Relaxed point defects in AlIn3O6 (Ia-3)

Each is one defect in a periodic cell, named by the atoms that it adds and removes. Nearby atoms may have rearranged, and its site needn't be the most stable one. Unless it was free, the lattice is the bulk crystal's, which may come from another functional.

One O vacancy (Al8In24O47, charge +1, atomic moments summing to 0.6 μB), relaxed in r2SCAN:
79
Lattice="0 0 -9.8446 0 9.8446 0 9.8446 0 0" pbc="T T T"
In 2.482 2.846 -9.838
In 2.475 7.747 -9.829
Al 9.83 9.832 -9.839
O 8.569 8.58 -9.057
O 3.628 1.26 -9.024
O 6.214 3.667 -9.044
O 1.291 6.173 -9.037
O 6.166 0.817 -8.587
O 9.027 1.264 -8.585
O 0.824 3.632 -8.572
O 3.684 4.124 -8.559
O 8.592 5.712 -8.581
O 5.744 6.203 -8.592
O 4.102 8.578 -8.58
O 1.244 9.045 -8.536
In 4.928 2.468 -7.76
In 9.839 7.34 -7.784
In 2.806 0.007 -7.366
In 2.113 4.929 -7.382
In 7.026 4.911 -7.391
In 7.698 9.815 -7.429
In 9.833 2.455 -7.013
In 4.905 7.373 -7.034
O 4.098 1.284 -6.185
O 5.736 3.633 -6.183
O 8.592 4.097 -6.193
O 3.66 5.748 -6.192
O 0.817 6.209 -6.172
O 8.96 8.472 -6.241
O 6.16 9.022 -6.203
O 1.226 0.805 -6.041
O 8.56 1.2 -5.737
O 1.285 3.66 -5.726
O 6.188 6.159 -5.743
O 3.627 8.602 -5.724
Al 9.733 9.66 -5.091
In 2.536 2.159 -4.944
In 7.375 2.801 -4.935
Al 0.011 4.932 -4.929
Al 4.931 4.935 -4.926
In 2.459 7.052 -4.909
In 7.328 7.7 -4.907
Al 4.925 9.839 -4.937
O 6.171 1.255 -4.122
O 3.68 3.706 -4.108
O 8.572 6.161 -4.103
O 1.229 8.718 -4.099
O 9.084 3.584 -3.686
O 4.114 6.224 -3.666
O 5.72 8.578 -3.667
O 8.575 9.033 -3.692
O 3.625 0.848 -3.641
O 6.211 4.108 -3.65
O 1.262 5.783 -3.637
In 4.94 2.49 -2.808
In 9.836 7.399 -2.807
In 7.017 0.01 -2.47
In 2.831 4.947 -2.453
In 7.763 4.904 -2.456
In 2.125 0.032 -2.416
In 0.063 2.483 -2.095
In 4.93 7.384 -2.092
O 8.615 0.815 -1.312
O 5.738 1.284 -1.262
O 4.119 3.66 -1.252
O 1.276 4.142 -1.255
O 6.186 5.728 -1.287
O 9.038 6.201 -1.258
O 3.674 9.04 -1.272
O 0.825 8.577 -1.249
O 1.288 1.258 -0.806
O 8.598 3.656 -0.825
O 3.657 6.19 -0.803
O 6.207 8.596 -0.817
Al 4.92 0.003 -0.001
In 7.393 2.106 -0.018
Al 0.01 4.919 0
Al 4.933 4.929 -0.002
In 7.38 7.013 -0.011
